Relaxed structures: amorphous SiO2/HfO2 with an oxide layer of 50% B and 50% Pb

Each slab has the added oxide between SiO2 below and HfO2 above. Learned potentials melted, quenched and relaxed it. DFT then relaxed only its middle, for up to 12 steps.

A slab (B4Hf24O106Pb4Si24), relaxed in r2SCAN:
162
Lattice="10.5 0 0 0 10.5 0 0 0 29" pbc="T T F"
O 1.267 0.123 5.209
O 0.49 7.967 5.314
O 6.557 0.323 5.404
O 2.345 2.781 5.381
O 9.202 10.196 5.45
O 3.813 0.568 5.521
O 9.549 5.747 5.702
Si 2.338 1.19 5.839
O 5.148 8.707 5.81
Si 0.176 9.542 5.781
O 1.743 5.409 5.866
O 7.135 4.186 6.027
O 4.388 4.452 6.094
Si 0.481 6.482 6.099
O 7.004 6.656 6.123
Si 5.132 10.328 6.066
Si 2.765 4.144 6.236
Si 7.849 10.387 6.334
Si 8.097 5.47 6.403
Si 6.256 7.944 6.741
Si 5.749 4.013 6.918
O 7.51 8.94 7.005
O 1.971 1.234 7.422
O 0.181 9.492 7.396
O 5.652 2.505 7.472
O 7.8 0.941 7.596
O 5.297 0.058 7.692
O 0.517 6.892 7.673
O 2.685 3.723 7.807
O 8.501 5.274 7.978
O 5.387 7.601 8.072
Si 6.307 1.23 8.243
O 5.978 4.854 8.308
Si 0.326 8.301 8.464
Si 2.272 2.344 8.552
O 1.865 8.625 8.914
Si 7.287 5.274 9.127
O 3.605 1.956 9.45
O 1.021 2.232 9.585
Si 5.494 7.637 9.694
O 6.583 1.336 9.805
O 9.964 8.17 9.813
O 6.756 6.601 9.918
O 3.899 7.541 10.083
Si 2.729 8.666 10.249
O 7.566 4.249 10.335
O 3.363 10.109 10.537
O 5.973 8.778 10.787
Si 3.625 1.155 10.872
O 0.999 4.203 11.084
Si 1.091 2.602 11.181
Si 6.594 1.208 11.418
Si 0.05 8.102 11.357
O 1.627 8.521 11.448
O 4.998 1.132 11.734
O 2.471 1.905 11.753
Si 6.821 4.129 11.779
O 5.237 4.581 11.804
O 7.681 0.074 11.885
O 0.13 6.566 11.873
O 10.428 2.028 12.138
O 2.778 5.742 12.059
O 7.025 2.576 12.168
Si 1.198 5.359 12.194
O 9.627 9.153 12.162
Si 5.951 8.354 12.38
O 4.884 7.125 12.498
B 8.891 10.268 12.492
Si 4.274 5.637 12.615
O 7.359 7.669 12.849
O 7.607 4.995 12.869
B 10.202 1.616 13.45
O 9.355 0.532 13.54
O 5.492 9.447 13.458
O 0.982 4.708 13.614
Si 7.602 6.334 13.751
O 4.305 5.351 14.228
O 9.064 6.473 14.364
O 0.256 2.187 14.555
Pb 3.562 9.243 14.569
O 6.41 6.249 14.878
B 5.019 6.26 15.007
Hf 0.525 4.244 15.45
B 9.738 6.793 15.524
Pb 6.073 1.797 15.723
O 0.414 6.217 15.824
O 4.39 7.196 15.785
Pb 6.937 8.802 15.88
O 4.334 0.236 15.984
O 9.167 4.025 16.023
O 7.731 0.346 16.22
O 9.141 7.672 16.382
Pb 1.041 1.241 16.614
O 1.904 3.372 16.69
O 2.551 8.92 17.679
O 7.14 2.271 17.814
O 4.832 5.363 17.767
O 2.353 5.775 17.812
O 5.149 8.947 17.768
O 4.348 2.083 17.926
O 9.843 2.073 17.852
Hf 8.67 3.76 17.904
O 7.535 5.577 17.865
Hf 3.837 7.213 17.936
Hf 8.628 0.427 18.048
Hf 3.886 0.054 18.051
O 7.821 8.908 18.1
Hf 3.424 3.927 18.153
Hf 8.902 7.053 18.316
O 10.382 10.009 18.274
O 10.001 5.13 18.582
Hf 1.306 9.111 19.33
Hf 6.205 5.451 19.413
O 0.001 7.478 19.402
O 5.24 0.231 19.545
Hf 6.034 2.139 19.514
Hf 1.201 5.739 19.45
O 5.151 7.226 19.528
Hf 6.336 8.943 19.464
O 2.538 0.173 19.669
O 4.982 3.825 19.714
O 7.719 0.419 19.831
O 7.604 3.79 19.843
O 2.313 4.02 19.78
O 2.522 7.371 19.827
O 7.657 7.227 19.924
O 1.264 2.085 21.526
O 6.51 2.091 21.531
O 1.255 5.589 21.53
O 6.507 5.585 21.516
O 1.257 9.079 21.532
O 6.51 9.08 21.525
O 3.788 2.083 21.725
O 9.036 2.087 21.72
O 3.781 5.584 21.718
O 9.034 5.587 21.729
O 3.785 9.083 21.719
O 9.035 9.088 21.732
Hf 2.672 0.333 22.011
Hf 7.923 0.337 22.015
Hf 2.671 3.834 22.009
Hf 7.92 3.837 22.01
Hf 2.667 7.334 22.013
Hf 7.922 7.336 22.01
Hf 0.007 2.087 23.108
Hf 5.256 2.084 23.114
Hf 0.005 5.586 23.117
Hf 5.257 5.584 23.101
Hf 0.008 9.085 23.119
Hf 5.256 9.081 23.107
O 1.301 0.336 23.482
O 4.109 0.332 23.538
O 6.549 0.334 23.483
O 9.361 0.343 23.543
O 1.3 3.837 23.482
O 4.109 3.835 23.535
O 6.55 3.841 23.482
O 9.358 3.834 23.539
O 1.299 7.336 23.491
O 4.109 7.334 23.534
O 6.549 7.331 23.478
O 9.357 7.337 23.544

A slab (B4Hf24O106Pb4Si24), relaxed in r2SCAN:
162
Lattice="10.5 0 0 0 10.5 0 0 0 30" pbc="T T F"
O 7.506 3.908 5.486
O 5.923 6.235 5.676
O 10.264 2.8 5.764
Si 6.281 4.722 6.248
Si 8.931 3.667 6.273
O 4.933 3.802 6.32
O 3.517 6.931 6.305
O 5.306 8.948 6.318
O 1.143 0.468 6.394
O 2.437 2.69 6.4
Si 5.055 7.336 6.542
O 4.754 1.205 6.612
O 9.44 5.187 6.583
Si 0.943 2.064 6.679
O 1.452 8.335 6.8
Si 3.985 2.627 6.949
O 1.377 5.684 7.125
Si 2.263 7.018 7.308
Si 4.836 10.209 7.277
Si 1.723 9.815 7.379
O 8.547 2.899 7.655
O 6.855 5.044 7.737
O 3.308 9.922 7.704
Si 10.419 5.594 7.804
O 5.298 7.05 8.129
O 0.447 2.175 8.249
O 3.798 2.827 8.553
O 10.167 6.987 8.58
O 5.816 10.239 8.582
Si 6.586 6.3 8.721
Si 9.658 3 8.834
O 7.691 7.498 8.786
O 1.031 9.946 8.801
O 2.628 7.058 8.889
O 10.247 4.505 8.986
Si 9.091 7.542 9.635
Si 3.397 2.448 10.049
Si 5.558 0.4 10.12
O 6.099 5.651 10.107
O 9.699 8.918 10.217
O 4.019 0.94 10.275
O 9.19 2.539 10.295
Si 0.773 9.391 10.296
O 1.856 2.349 10.526
Si 2.416 6.816 10.476
O 6.35 1.757 10.657
O 3.997 3.744 10.777
O 1.214 5.788 10.864
O 9.053 6.513 10.869
O 1.834 8.289 10.872
Si 4.936 5.038 11.06
O 3.803 6.251 11.158
O 5.871 9.676 11.17
O 0.898 0.043 11.388
Si 10.309 5.881 11.688
Si 1.365 1.504 11.831
Si 9.322 2.926 11.882
Si 6.337 2.648 12.08
O 5.935 4.246 12.113
O 9.755 4.45 12.128
O 0.037 2.093 12.544
O 7.893 2.598 12.571
Si 5.603 9.254 12.719
O 2.617 1.524 12.828
O 0.163 6.87 12.928
O 5.308 1.92 13.098
O 5.434 7.656 13.155
O 4.29 10.048 13.223
Si 3.974 1.12 13.613
O 6.894 9.384 13.767
O 7.845 6.815 14.166
B 10.401 6.891 14.251
Si 6.592 7.832 14.348
O 9.815 5.773 14.87
B 8.486 6.034 15.135
O 0.235 7.922 15.077
O 3.689 1.224 15.163
O 6.161 7.813 15.898
Pb 3.273 9.232 15.881
Pb 9.83 9.882 16.018
O 7.931 5.724 16.311
O 3.054 6.817 16.466
Pb 4.977 1.946 16.92
O 4.423 4.884 17.13
Pb 0.867 6.87 17.106
B 3.832 6.089 17.318
O 0.973 9.288 17.334
O 4.575 10.174 17.329
Hf 7.262 7.201 17.515
O 8.507 8.803 17.541
O 3.66 2.789 18.685
O 4.023 6.526 18.653
O 9.129 6.269 18.824
O 6.532 5.923 18.95
O 6.292 8.514 18.934
O 9.572 3.174 18.986
O 9.774 0.299 19.071
O 6.359 0.637 19.106
O 6.417 3.405 19.059
O 2.868 8.623 19.084
O 2.768 0.533 19.154
Hf 4.626 4.513 19.211
Hf 1.19 9.844 19.314
Hf 4.546 9.822 19.3
Hf 7.937 9.894 19.318
Hf 8.127 4.422 19.444
O 2.531 5.033 19.839
O 0.862 8.09 20.346
B 1.435 4.516 20.438
Hf 3.026 7.128 20.405
Hf 9.793 1.901 20.524
Hf 2.991 1.998 20.505
O 1.21 3.178 20.612
Hf 9.685 7.012 20.6
Hf 6.286 7.167 20.614
O 8.167 8.354 20.625
Hf 6.317 2.032 20.654
O 4.618 8.339 20.846
O 0.998 0.606 21.023
O 4.581 0.591 21.004
O 8.074 0.577 21.03
O 8.078 3.095 21.005
O 4.621 3.169 20.954
O 0.633 5.484 21.022
O 4.709 5.818 21.004
O 8.005 5.757 21.096
O 2.79 1.695 22.721
O 6.291 1.699 22.721
O 9.792 1.694 22.723
O 2.789 6.943 22.706
O 6.287 6.947 22.705
O 9.793 6.943 22.709
O 2.79 4.413 22.906
O 6.292 4.418 22.908
O 9.794 4.413 22.904
O 2.79 9.668 22.913
O 6.292 9.671 22.916
O 9.79 9.668 22.913
Hf 1.041 0.282 23.204
Hf 4.541 0.282 23.204
Hf 8.042 0.283 23.206
Hf 1.043 5.53 23.187
Hf 4.54 5.529 23.187
Hf 8.044 5.529 23.185
Hf 2.791 2.945 24.304
Hf 6.292 2.947 24.303
Hf 9.793 2.947 24.303
Hf 2.789 8.189 24.295
Hf 6.29 8.19 24.295
Hf 9.79 8.191 24.296
O 1.044 1.648 24.68
O 4.542 1.647 24.679
O 8.042 1.65 24.68
O 1.041 4.092 24.722
O 4.54 4.09 24.72
O 8.044 4.092 24.718
O 1.044 6.893 24.664
O 4.539 6.892 24.663
O 8.039 6.895 24.659
O 1.039 9.335 24.726
O 4.539 9.334 24.724
O 8.041 9.335 24.728

A slab (B4Hf24O106Pb4Si24), relaxed in r2SCAN:
162
Lattice="10.5 0 0 0 10.5 0 0 0 29" pbc="T T F"
O 0.204 5.249 5.091
O 2.096 7.242 5.225
O 9.776 2.42 5.346
O 10 7.893 5.447
O 7.37 8.236 5.43
O 7.091 1.838 5.492
O 4.869 7.239 5.561
O 8.949 10.359 5.555
Si 0.604 6.722 5.712
Si 10.411 3.842 5.928
Si 8.625 1.405 5.978
Si 8.78 8.806 6.028
O 4.255 3.054 6.096
Si 3.409 7.758 6.069
O 3.461 9.398 6.094
Si 6.324 7.329 6.282
Si 5.748 2.313 6.379
O 1.421 3.504 6.511
O 7.015 5.874 6.471
O 9.135 4.276 6.841
O 5.224 0.851 6.901
Si 2.862 2.906 7.018
Si 3.783 0.12 7.125
O 2.651 1.291 7.087
O 6.499 3.457 7.251
Si 7.624 4.631 7.295
O 0.657 6.54 7.329
O 3.221 7.095 7.547
O 8.755 1.414 7.621
O 6.136 8.044 7.746
O 8.639 8.682 7.677
Si 1.826 6.92 8.371
O 3.176 3.6 8.476
Si 7.291 8.768 8.636
O 3.758 9.966 8.586
O 7.843 4.937 8.859
O 7.026 10.352 8.884
Si 8.102 1.074 9.041
O 1.776 8.304 9.225
O 1.917 5.683 9.433
O 9.377 0.501 9.822
O 7.494 2.408 9.787
Si 2.614 4.263 9.835
Si 3.107 9.086 9.791
O 7.699 8.109 10.03
Si 8.098 3.914 10.1
O 4.245 7.982 10.286
O 9.665 3.718 10.351
O 1.627 3.263 10.65
O 3.966 4.466 10.71
O 2.767 9.894 11.158
Si 9.746 0.222 11.351
O 0.298 9.535 11.441
Si 0.217 3.195 11.492
O 7.491 4.599 11.463
Si 7.681 8.594 11.578
Si 4.92 7.892 11.743
O 10.23 1.657 11.947
O 5.559 6.279 11.941
O 6.147 8.899 11.939
O 8.422 9.961 11.99
Si 4.281 4.963 12.208
O 8.059 7.152 12.284
Si 1.656 9.492 12.348
Si 7.117 5.803 12.467
O 3.073 5.912 12.631
O 1.74 7.859 12.648
O 0.23 4.104 12.785
O 4.043 8.118 13.027
O 5.047 3.962 13.133
Pb 0.009 6.274 13.312
B 2.921 7.235 13.284
O 1.508 10.392 13.637
O 7.225 5.528 14.021
Pb 6.138 2.181 14.241
O 2.826 7.053 14.663
O 8.325 0.583 14.985
Pb 0.128 1.072 15.162
O 8.892 8.765 15.162
B 6.976 4.988 15.333
O 0.405 7.577 15.417
O 7.014 3.647 15.484
B 8.039 9.861 15.493
B 10.137 8.681 15.715
Pb 5.402 7.831 15.888
Si 1.962 7.33 15.982
O 6.766 5.897 16.317
O 6.962 9.556 16.304
O 0.166 9.684 16.456
O 1.904 5.898 16.66
O 2.624 8.502 16.862
O 5.533 7.708 18.138
O 2.836 0.761 18.213
O 5.638 0.731 18.315
O 8.132 0.745 18.261
O 0.361 0.864 18.302
O 5.644 4.125 18.337
O 8.118 4.132 18.272
O 8.11 7.686 18.262
Hf 1.525 9.578 18.314
O 0.356 4.033 18.357
O 2.87 4.017 18.367
O 0.599 7.612 18.431
Hf 7.002 5.857 18.513
Hf 7.031 9.513 18.516
Hf 1.571 5.666 18.578
Hf 6.943 2.437 18.698
Hf 1.721 2.397 18.808
O 3.159 9.226 19.618
Hf 4.257 0.609 19.738
O 3.207 6.1 19.71
Hf 9.527 0.694 19.821
Hf 4.31 4.158 19.793
Hf 9.486 4.16 19.845
Hf 9.564 7.676 19.779
Hf 4.425 7.693 19.856
O 8.418 5.928 20.004
O 8.426 9.441 20.01
O 8.368 2.424 20.141
O 3.189 2.349 20.192
O 5.726 5.948 20.219
O 5.707 9.412 20.224
O 0.449 9.512 20.175
O 5.68 2.429 20.284
O 0.397 5.849 20.301
O 0.414 2.414 20.353
O 4.534 0.671 21.942
O 9.786 0.672 21.941
O 4.534 4.171 21.944
O 9.785 4.17 21.938
O 4.535 7.67 21.94
O 9.784 7.677 21.94
O 1.813 0.675 22.135
O 7.063 0.669 22.14
O 1.813 4.174 22.137
O 7.061 4.168 22.137
O 1.812 7.676 22.132
O 7.062 7.672 22.139
Hf 0.699 2.424 22.423
Hf 5.947 2.418 22.427
Hf 0.699 5.926 22.421
Hf 5.949 5.92 22.425
Hf 0.696 9.425 22.421
Hf 5.948 9.421 22.426
Hf 3.282 0.672 23.527
Hf 8.536 0.67 23.529
Hf 3.285 4.173 23.528
Hf 8.536 4.169 23.524
Hf 3.282 7.674 23.524
Hf 8.535 7.673 23.526
O 4.579 2.421 23.9
O 9.83 2.424 23.897
O 2.139 5.926 23.947
O 4.581 5.925 23.9
O 7.391 5.92 23.949
O 9.831 5.925 23.894
O 4.573 9.421 23.894
O 9.826 9.425 23.896
O 2.137 2.425 23.952
O 7.388 2.421 23.954
O 2.132 9.425 23.951
O 7.384 9.421 23.959

A slab (B4Hf24O106Pb4Si24), relaxed in r2SCAN:
162
Lattice="10.5 0 0 0 10.5 0 0 0 29" pbc="T T F"
O 7.592 0.254 5.283
O 5.003 0.852 5.273
O 8.409 8.034 5.288
O 10.147 10.115 5.509
O 2.281 0.068 5.559
O 4.732 4.597 5.723
O 7.334 5.437 5.66
O 6.743 2.852 5.829
Si 8.635 9.6 5.811
Si 6.46 1.243 5.943
O 3.147 2.494 6.026
O 2.041 4.934 5.997
Si 3.574 0.929 6.072
O 9.927 5.965 6.093
Si 8.407 6.592 6.119
Si 6.264 4.363 6.278
Si 3.355 4.049 6.411
Si 0.918 10.482 6.458
Si 0.693 5.272 6.864
O 0.814 1.424 7.18
O 8.428 9.501 7.42
O 3.861 0.274 7.547
O 6.341 0.931 7.536
O 0.218 3.897 7.529
O 7.872 6.981 7.611
O 5.873 8.886 7.727
O 0.94 9.397 7.661
O 6.105 4.55 7.91
O 3.555 4.084 8.037
O 1.153 6.205 8.092
Si 7.405 8.448 8.115
Si 5.293 10.36 8.188
Si 0.314 2.493 8.27
O 9.287 2.164 8.663
Si 4.897 4.13 8.951
Si 0.87 9.446 9.288
O 1.247 2.76 9.582
Si 0.602 6.391 9.611
O 7.465 8.602 9.721
O 10.052 10.303 9.706
O 5.101 2.729 9.754
O 5.298 10.21 9.787
Si 9.083 1.077 9.9
O 9.58 5.991 9.896
O 0.802 7.971 9.931
O 2.134 10.217 9.938
O 7.56 0.684 10.056
O 4.937 5.276 10.081
Pb 8.067 4.624 10.488
O 1.577 5.391 10.452
Si 6.721 9.866 10.527
Si 1.665 3.825 10.772
Si 4.426 2.511 11.247
O 9.442 1.843 11.27
O 3.157 3.524 11.265
Si 2.519 0.127 11.46
O 3.835 1.05 11.475
Si 5.215 6.06 11.49
O 6.836 6.283 11.482
O 4.293 7.375 11.472
O 0.687 3.527 12.04
O 1.291 0.944 12.138
O 6.753 9.521 12.054
Si 0.114 2.025 12.365
O 5.485 2.873 12.403
O 2.773 9.353 12.369
Pb 8.168 7.857 12.505
Si 3.422 7.92 12.765
O 4.85 5.267 12.871
O 2.27 6.969 13.251
Si 5.486 3.964 13.66
O 10.022 1.952 13.819
O 10.064 6.04 13.918
O 4.538 8.281 13.887
O 6.909 4.24 14.347
Pb 1.74 5.156 14.313
O 6.743 7.791 14.553
B 5.338 7.623 14.762
O 4.688 3.446 14.986
B 10.105 6.715 15.044
O 7.378 1.673 15.385
O 8.004 9.912 15.456
B 6.988 0.377 15.557
O 9.099 7.542 15.588
Hf 9.493 2.036 15.717
O 4.916 6.895 15.782
Si 7.697 8.327 15.78
Pb 2.409 10.208 15.754
O 5.745 0.005 15.947
O 0.7 6.638 15.917
Hf 6.324 3.482 16.245
O 0.08 3.728 16.191
O 0.466 0.715 16.258
O 8.349 3.676 16.507
B 9.521 4.325 16.781
O 6.976 8.073 17.199
O 3.31 1.169 17.387
O 1.373 8.919 17.544
O 6.442 5.042 17.642
O 3.674 5.391 17.603
O 9.004 1.395 17.657
O 9.46 5.393 17.651
O 4.19 8.781 17.729
Hf 5.054 0.202 17.829
Hf 5.108 6.754 17.794
Hf 0.045 7.202 17.758
O 6.17 2.072 17.879
O 9.318 8.805 17.87
Hf 10.412 10.463 18.092
O 1.442 3.452 18.845
Hf 7.872 5.349 19.123
O 1.427 6.823 19.065
O 6.605 10.291 19.076
Hf 7.739 1.618 19.163
Hf 2.583 1.887 19.185
Hf 2.607 5.048 19.169
Hf 7.74 8.613 19.191
Hf 2.727 8.732 19.152
O 1.363 0.225 19.374
O 6.557 6.957 19.39
O 8.481 3.478 19.589
O 3.884 7.036 19.636
O 9.132 6.958 19.592
O 3.873 3.435 19.708
O 3.912 10.499 19.659
O 9.049 10.492 19.725
O 2.661 1.727 21.297
O 7.91 1.731 21.308
O 2.658 5.231 21.301
O 7.905 5.233 21.314
O 2.656 8.722 21.297
O 7.904 8.726 21.31
O 5.19 1.727 21.498
O 10.437 1.729 21.502
O 5.188 5.227 21.495
O 10.434 5.228 21.502
O 5.185 8.724 21.503
O 10.433 8.724 21.506
Hf 4.074 3.476 21.78
Hf 9.322 3.477 21.795
Hf 4.071 6.975 21.783
Hf 9.318 6.976 21.796
Hf 4.076 10.475 21.78
Hf 9.325 10.476 21.792
Hf 1.414 1.725 22.885
Hf 6.659 1.725 22.892
Hf 1.409 5.225 22.888
Hf 6.654 5.226 22.895
Hf 1.413 8.722 22.887
Hf 6.658 8.724 22.895
O 0.266 3.479 23.316
O 2.708 3.472 23.254
O 5.511 3.478 23.312
O 7.954 3.473 23.269
O 0.265 6.973 23.319
O 2.708 6.978 23.261
O 5.511 6.972 23.314
O 7.954 6.98 23.275
O 0.267 10.476 23.314
O 2.707 10.473 23.251
O 5.512 10.477 23.314
O 7.954 10.478 23.263

A slab (B4Hf24O106Pb4Si24), relaxed in r2SCAN:
162
Lattice="10.5 0 0 0 10.5 0 0 0 29" pbc="T T F"
O 1.678 7.81 5.057
O 2.26 10.498 5.29
O 1.025 2.388 5.499
O 9.948 6.637 5.522
O 1.518 5.007 5.555
O 4.038 8.484 5.709
O 7.526 5.428 5.828
Si 1.042 6.544 5.838
Si 2.509 8.99 5.815
Si 2.102 1.363 6.165
O 3.497 2.172 6.155
O 5.747 3.474 6.23
O 9.637 4.157 6.248
O 5.216 6.1 6.19
O 5.687 0.768 6.315
Si 0.705 3.779 6.274
Si 9.001 5.64 6.376
Si 6.244 4.941 6.675
Si 4.938 7.596 6.717
Si 4.978 2.168 6.769
O 6.199 8.6 6.99
O 1.365 6.654 7.437
O 2.074 9.091 7.368
Si 6.011 10.142 7.456
O 1.629 1.094 7.713
O 0.963 3.523 7.877
O 8.922 6.267 7.868
O 7.383 0.137 8.124
O 4.189 7.248 8.086
O 9.574 1.588 8.173
O 6.573 4.87 8.283
O 4.911 2.234 8.412
Si 1.471 7.997 8.363
Si 0.591 2.062 8.517
O 4.709 10.22 8.482
O 10.448 8.305 8.79
Si 8.236 1.189 8.992
O 7.441 2.565 9.096
Si 9.496 7.04 9.224
Si 4.64 1.002 9.436
Si 7.06 4.029 9.574
Si 3.874 7.351 9.663
O 2.332 7.824 9.711
O 10.452 5.905 9.98
O 0.711 2.062 10.129
O 4.052 5.902 10.323
O 8.626 0.524 10.374
O 3.304 1.071 10.352
O 8.315 4.56 10.421
O 8.482 7.555 10.376
O 5.837 0.917 10.524
O 5.853 3.973 10.633
O 4.755 8.356 10.556
O 3.313 3.571 11.034
Si 9.643 5.126 11.143
Si 4.508 4.644 11.168
Si 3.26 2.082 11.622
Si 0.423 2.337 11.693
O 10.451 3.887 11.856
Si 8.681 0.344 11.96
Si 5.792 0.779 12.133
Si 5.231 8.271 12.106
O 6.708 7.606 12.154
Si 8.37 7.676 12.152
O 9.255 6.197 12.312
O 8.882 9.287 12.254
O 9.909 1.315 12.425
O 1.864 2.028 12.454
O 7.319 1.007 12.637
O 4.545 1.77 12.613
O 5.377 9.819 12.623
O 4.705 4.905 12.73
O 4.303 7.57 13.178
B 5.133 4.932 13.996
O 8.397 7.634 13.977
O 6.115 5.726 14.52
Pb 2.641 7.181 14.689
Pb 6.502 8.103 14.882
O 4.543 4.141 14.982
Pb 9.103 5.781 15.002
Pb 2.751 2.813 15.2
O 3.043 9.174 15.364
O 0.269 6.762 16.246
O 4.054 1.539 16.283
Hf 5.631 5.195 16.519
O 4.063 6.515 16.551
O 7.312 6.745 16.609
O 7.246 4.004 16.72
Hf 4.096 10.034 16.658
O 8.491 2.104 17.135
O 0.253 1.596 17.437
B 9.409 1.191 17.528
B 7.704 3.108 17.593
O 4.904 3.712 17.919
O 4.965 8.66 17.856
O 9.103 10.471 17.954
O 2.8 0.114 18.063
Hf 0.507 6.652 18.119
O 5.567 0.611 18.216
O 2.142 2.767 18.274
O 9.3 5.367 18.25
O 2.223 5.505 18.287
B 0.836 2.351 18.375
Hf 4.065 1.858 18.486
O 5.764 6.022 18.54
Hf 7.759 6.798 18.556
Hf 3.807 7.027 18.558
O 1.94 8.054 18.593
O 9.561 7.856 18.948
O 7.513 3.294 18.995
O 0.204 2.897 19.478
O 7.222 8.43 19.54
Hf 5.627 4.369 19.745
Hf 5.644 9.707 19.683
Hf 2.274 4.269 19.828
Hf 2.322 9.649 19.782
Hf 9.025 9.67 19.756
Hf 9.229 4.246 19.875
O 4.016 3.103 20.144
O 3.997 8.405 20.102
O 3.897 5.612 20.232
O 0.448 10.435 20.216
O 7.426 0.312 20.328
O 3.915 0.482 20.272
O 0.469 5.433 20.28
O 7.535 5.515 20.286
O 2.196 4.39 21.934
O 5.699 4.39 21.936
O 9.199 4.391 21.937
O 2.198 9.64 21.923
O 5.695 9.642 21.924
O 9.198 9.645 21.922
O 2.197 1.666 22.118
O 5.697 1.666 22.121
O 9.197 1.671 22.119
O 2.198 6.914 22.129
O 5.699 6.914 22.127
O 9.198 6.917 22.117
Hf 0.447 0.551 22.405
Hf 3.946 0.55 22.404
Hf 7.447 0.553 22.404
Hf 0.447 5.799 22.418
Hf 3.948 5.8 22.419
Hf 7.448 5.799 22.419
Hf 2.198 3.132 23.514
Hf 5.697 3.132 23.516
Hf 9.198 3.133 23.517
Hf 2.198 8.388 23.51
Hf 5.699 8.389 23.51
Hf 9.198 8.387 23.504
O 0.447 1.983 23.936
O 3.946 1.983 23.934
O 7.447 1.983 23.938
O 0.449 4.425 23.89
O 3.946 4.425 23.888
O 7.446 4.425 23.892
O 0.443 7.238 23.939
O 3.948 7.238 23.942
O 7.451 7.239 23.939
O 0.446 9.678 23.876
O 3.946 9.679 23.877
O 7.444 9.678 23.873

A slab (B4Hf24O106Pb4Si24), relaxed in r2SCAN:
162
Lattice="10.5 0 0 0 10.5 0 0 0 29" pbc="T T F"
O 5.72 2.302 5.141
O 0.426 2.668 5.076
O 3.056 2.138 5.198
O 8.345 2.953 5.229
O 6.562 4.777 5.707
Si 6.883 3.196 5.836
Si 9.728 3.36 5.937
Si 4.426 1.811 5.989
Si 1.737 2.535 6.032
O 4.343 6.039 6.031
O 10.031 4.957 6.062
O 3.531 8.483 6.109
O 1.696 6.511 6.21
O 4.562 0.267 6.366
Si 3.181 6.99 6.611
O 1.871 3.975 6.801
Si 5.746 5.693 6.756
Si 0.891 5.282 6.902
O 1.403 1.349 7.108
O 6.633 6.939 7.244
Si 4.098 9.515 7.232
O 4.299 2.592 7.412
O 6.863 2.815 7.431
O 9.836 2.84 7.491
O 9.449 0.381 7.966
Si 0.095 1.511 8.064
O 5.412 4.876 8.117
O 5.341 8.984 8.121
Si 5.512 3.273 8.231
O 3.284 7.019 8.246
O 7.892 8.933 8.293
O 0.522 5.616 8.44
Si 6.588 8.017 8.448
O 2.936 9.624 8.384
Si 8.533 10.161 9.061
Si 2.784 8.231 9.212
O 0.577 1.639 9.619
O 1.273 7.877 9.629
O 7.385 0.592 9.751
O 5.414 2.971 9.812
Si 0.633 6.401 9.82
O 6.554 7.392 9.932
O 9.482 9.614 10.234
O 9.666 6.673 10.442
O 3.71 8.235 10.495
O 1.479 5.466 10.85
O 6.271 5.072 11.128
Si 1.048 1.646 11.182
Si 7.001 0.964 11.292
O 2.636 1.243 11.297
Si 5.913 3.509 11.282
Si 6.455 6.649 11.361
O 5.411 0.731 11.548
O 7.24 2.561 11.569
O 0.63 3.122 11.776
Si 9.518 9.908 11.81
Si 9.407 6.897 12.027
O 0.19 0.523 12.051
Si 3.899 8.175 12.081
O 8.067 0.1 12.216
Si 3.905 0.739 12.235
Si 0.983 4.678 12.186
O 7.811 6.772 12.266
O 5.301 7.352 12.26
O 4.89 3.344 12.488
O 9.774 8.438 12.492
O 3.788 9.682 12.629
O 10.212 5.632 12.733
O 2.712 7.413 12.842
O 2.083 4.513 13.318
O 3.773 1.567 13.625
B 4.607 2.778 13.827
B 3.05 4.738 14.279
O 5.84 2.317 14.52
Pb 8.637 2.565 14.485
Si 2.52 7.431 14.476
O 3.938 3.775 14.64
O 0.968 7.793 14.769
O 3.097 5.956 14.897
O 6.532 8.261 14.914
Pb 6.755 6.125 15.036
O 3.473 8.508 15.213
B 6.131 1.225 15.317
O 7.473 0.958 15.463
O 5.195 0.403 15.98
Pb 2.791 0.776 16.022
O 10.345 2.069 16.174
Hf 5.219 8.617 16.245
O 8.593 6.549 16.441
Hf 10.405 7.345 16.367
O 8.86 3.88 16.481
O 1.023 5.817 16.625
B 9.988 3.181 16.828
O 5.289 6.672 16.816
Pb 8.564 0.258 17.509
O 0.076 8.829 17.669
O 3.666 1.817 17.857
O 6.483 9.287 17.89
O 3.76 9.466 17.856
O 0.09 3.696 18.014
O 6.793 1.526 18.096
O 6.756 4.189 18.107
Hf 8.56 5.232 18.146
O 3.413 4.606 18.297
Hf 5.133 0.523 18.404
Hf 1.55 5.39 18.457
Hf 5.274 5.546 18.527
O 10.106 6.399 18.871
O 7.239 6.544 18.926
O 2.02 7.158 19.178
O 8.806 1.674 19.608
Hf 3.376 2.903 19.613
O 4.884 7.186 19.624
Hf 0.051 8.28 19.577
Hf 6.762 8.304 19.645
Hf 3.362 8.567 19.626
O 1.704 1.764 19.738
Hf 6.966 2.83 19.655
Hf 10.494 2.666 19.835
O 5.099 1.81 19.979
O 8.649 4.227 20.034
O 8.666 9.078 19.968
O 5.159 9.682 20.135
O 1.539 4.28 20.174
O 5.203 4.306 20.187
O 1.6 9.48 20.171
O 3.391 3.105 21.798
O 6.899 3.103 21.802
O 10.389 3.105 21.802
O 3.39 8.357 21.792
O 6.894 8.352 21.794
O 10.388 8.356 21.791
O 3.393 0.383 21.988
O 6.892 0.38 21.983
O 10.388 0.383 21.985
O 3.388 5.63 21.995
O 6.891 5.629 21.994
O 10.387 5.63 21.993
Hf 1.636 4.516 22.284
Hf 5.139 4.517 22.285
Hf 8.639 4.512 22.288
Hf 1.639 9.769 22.272
Hf 5.141 9.766 22.275
Hf 8.64 9.763 22.271
Hf 6.892 1.845 23.381
Hf 10.389 1.848 23.381
Hf 3.392 1.852 23.38
Hf 3.387 7.105 23.378
Hf 6.89 7.102 23.38
Hf 10.388 7.104 23.377
O 1.636 8.396 23.744
O 5.135 8.398 23.75
O 8.639 8.395 23.75
O 1.639 0.702 23.8
O 5.144 0.701 23.803
O 8.638 0.696 23.801
O 1.641 3.143 23.755
O 5.139 3.143 23.755
O 8.64 3.14 23.763
O 1.636 5.955 23.808
O 5.139 5.957 23.807
O 8.637 5.953 23.811
